Relaxed surfaces of Tb2Ge2O7 (Fd-3m)

Miller indices refer to the conventional cell with roughly a = 9.9 Å. A slab's termination, or an adsorbate's site, needn't be the most stable one. Unless it was free, the lattice is the bulk crystal's, which may come from another functional.

A (211) slab (24 Ge, 84 O and 24 Tb atoms), relaxed in r2SCAN:
132
Lattice="7.032 0 0 0 17.2248 0 0 0 27.5598" pbc="T T F"
O 0.059 12.588 7.105
O 3.118 8.712 7.622
Tb 6.8 3.117 7.831
O 0.514 9.461 7.752
Ge 6.951 11.101 7.944
O 5.524 1.254 8.04
O 0.41 5.137 7.998
O 5.27 15.388 8.137
O 5.295 10.716 8.363
O 1.494 2.087 8.457
Tb 5.089 8.472 8.519
O 1.767 15.124 8.492
Ge 1.833 8.598 8.779
Tb 6.97 14.009 8.775
Ge 5.358 16.966 8.855
Tb 1.772 17.203 8.951
O 5.252 6.16 9.195
O 0.432 7.577 9.446
Ge 0.057 5.777 9.62
O 0.374 11.787 9.58
O 3.175 12.037 9.624
Tb 3.378 14.234 9.712
O 3.166 7.493 9.778
O 3.858 16.922 9.836
O 6.795 16.837 9.916
O 6.652 3.722 9.952
O 3.983 3.899 10.012
Ge 3.679 5.761 10.025
O 1.865 5.242 10.331
O 1.872 9.608 10.324
Tb 1.928 2.93 10.519
Tb 5.158 11.444 10.548
O 5.41 13.668 10.455
O 5.305 9.205 10.611
Ge 1.834 11.525 10.774
Ge 5.329 2.976 10.951
O 1.836 0.469 11.143
O 1.743 13.381 11.151
O 3.943 1.871 11.469
O 6.774 6.1 11.531
O 6.689 1.836 11.562
O 3.93 6.137 11.757
Tb 0.068 8.694 11.763
Tb 3.583 8.655 11.83
O 3.236 15.366 11.832
Ge 0.068 17.206 11.793
Ge 3.591 17.211 11.758
O 0.473 10.984 11.99
O 3.231 10.999 11.987
O 0.424 15.436 12.095
O 5.327 16.793 12.31
O 5.369 3.879 12.496
Tb 5.474 14.292 12.592
O 1.838 3.55 12.664
Ge 1.828 14.345 12.725
Tb 1.767 5.753 12.77
Ge 5.392 5.792 12.853
O 1.8 7.912 12.865
O 5.365 11.917 13.108
O 5.435 7.621 13.182
O 3.271 0.441 13.546
O 0.445 0.487 13.537
O 3.247 13.359 13.526
O 0.436 13.352 13.559
Tb 0.081 2.8 13.728
Tb 3.597 2.941 13.832
Ge 0.088 11.464 13.774
Ge 3.604 11.503 13.786
O 3.961 5.254 14.023
O 6.787 5.301 14.014
O 3.952 9.614 14.001
O 6.763 9.607 14.034
O 1.919 15.346 14.378
O 1.849 11.049 14.452
O 5.316 15.054 14.695
Ge 1.876 17.175 14.707
Ge 5.344 8.621 14.834
Tb 5.283 17.213 14.789
O 5.354 2.192 14.896
Tb 1.958 8.675 14.968
O 1.853 1.862 15.064
O 1.811 6.173 15.25
O 3.94 7.531 15.465
O 3.989 11.982 15.57
O 6.747 11.967 15.573
O 6.752 7.6 15.727
Tb 0.067 14.311 15.73
Ge 0.075 5.756 15.802
Ge 3.584 5.76 15.767
Tb 3.584 14.273 15.797
O 0.414 16.829 15.803
O 3.173 3.906 15.998
O 3.258 16.867 16.029
O 0.427 3.87 16.091
O 5.352 5.273 16.417
O 5.259 9.585 16.408
Ge 1.813 2.765 16.608
Ge 5.35 11.441 16.786
O 1.789 13.762 16.949
Tb 5.444 2.811 17.041
Tb 1.642 11.522 17.012
O 1.894 9.298 17.105
O 5.381 0.5 17.228
O 5.388 13.358 17.236
O 0.467 1.842 17.548
Ge 0.163 17.206 17.535
O 3.136 2.019 17.608
O 3.279 6.129 17.644
O 0.342 6.045 17.724
Tb 6.894 8.732 17.847
O 6.682 15.473 17.782
O 6.691 10.929 17.936
Ge 3.573 17.189 17.94
O 3.89 11.179 17.979
O 3.948 15.39 18.113
O 1.736 16.807 18.365
Tb 5.288 5.763 18.609
Ge 1.842 6 18.705
Tb 3.454 8.957 18.784
Ge 5.349 14.368 18.781
Tb 1.573 14.495 19.04
O 5.01 3.654 19.103
O 5.283 7.842 19.068
O 1.779 12.251 19.196
O 1.754 7.578 19.423
O 2.008 4.488 19.52
O 3.926 0.604 19.562
Ge 3.435 11.866 19.615
Tb 3.284 2.625 19.729
O 4.03 13.505 19.808
O 6.634 14.254 19.938
O 3.575 10.378 20.455
